Relaxed structures: PtSeTe on GaS

In the stack, the two sheets are strained by up to about 3% to share a cell.

The stack (Ga26Pt12S26Se12Te12), relaxed in r2SCAN+rVV10:
88
Lattice="13.0836 0 0 -6.5418 11.3307 0 0 0 25.0356" pbc="T T F"
S 7.55 0.29 7.025
S 4.026 1.161 7.021
S 0.503 2.032 7.023
S 10.064 2.905 7.021
S 6.542 3.777 7.025
S 3.018 4.647 7.025
S -0.503 5.52 7.021
S 9.056 6.393 7.025
S 5.535 7.264 7.022
S 2.012 8.136 7.021
S -1.511 9.006 7.021
S -5.033 9.879 7.024
S 4.53 10.75 7.024
Ga 0 0 8.077
Ga 9.563 0.872 8.076
Ga 6.04 1.743 8.077
Ga 2.516 2.611 8.076
Ga -1.007 3.487 8.074
Ga 8.555 4.358 8.077
Ga 5.032 5.23 8.076
Ga 1.508 6.1 8.073
Ga -2.013 6.974 8.074
Ga 7.546 7.847 8.077
Ga 4.024 8.716 8.074
Ga 0.503 9.587 8.074
Ga -3.018 10.459 8.075
Ga 0 -0.001 10.522
Ga 9.562 0.871 10.521
Ga 6.039 1.744 10.521
Ga 2.518 2.611 10.518
Ga -1.006 3.482 10.517
Ga 8.555 4.356 10.52
Ga 5.036 5.232 10.518
Ga 1.51 6.101 10.512
Ga -2.016 6.972 10.515
Ga 7.547 7.847 10.522
Ga 4.026 8.719 10.519
Ga 0.5 9.59 10.516
Ga -3.022 10.46 10.521
S 7.545 0.29 11.577
S 4.027 1.163 11.582
S 0.509 2.034 11.575
S 10.068 2.902 11.58
S 6.544 3.778 11.582
S 3.022 4.654 11.565
S -0.5 5.517 11.559
S 9.059 6.387 11.574
S 5.533 7.268 11.579
S 2.004 8.139 11.562
S -1.515 9.001 11.57
S -5.033 9.877 11.583
S 4.527 10.752 11.581
Te 2.491 0.171 15.27
Te 9.035 0.171 15.273
Te -0.787 2.06 15.275
Te 5.764 2.057 15.271
Te 2.488 3.942 15.281
Te 9.029 3.95 15.273
Te -0.784 5.839 15.288
Te 5.762 5.829 15.273
Te -4.05 7.727 15.274
Te 2.495 7.719 15.285
Te -0.773 9.618 15.28
Te 5.763 9.61 15.27
Pt 0.311 0.17 16.724
Pt 6.856 0.172 16.73
Pt 3.582 2.056 16.727
Pt 10.121 2.06 16.728
Pt 0.308 3.946 16.731
Pt 6.851 3.946 16.728
Pt -2.964 5.837 16.732
Pt 3.583 5.832 16.732
Pt 0.311 7.725 16.733
Pt 6.851 7.723 16.725
Pt -2.96 9.614 16.726
Pt 3.583 9.613 16.727
Se 4.674 0.17 18.064
Se 11.214 0.172 18.063
Se 1.401 2.057 18.064
Se 7.943 2.062 18.067
Se -1.874 3.947 18.066
Se 4.673 3.941 18.066
Se 1.401 5.834 18.066
Se 7.939 5.835 18.065
Se -1.872 7.727 18.066
Se 4.673 7.725 18.064
Se -5.142 9.611 18.061
Se 1.404 9.615 18.066
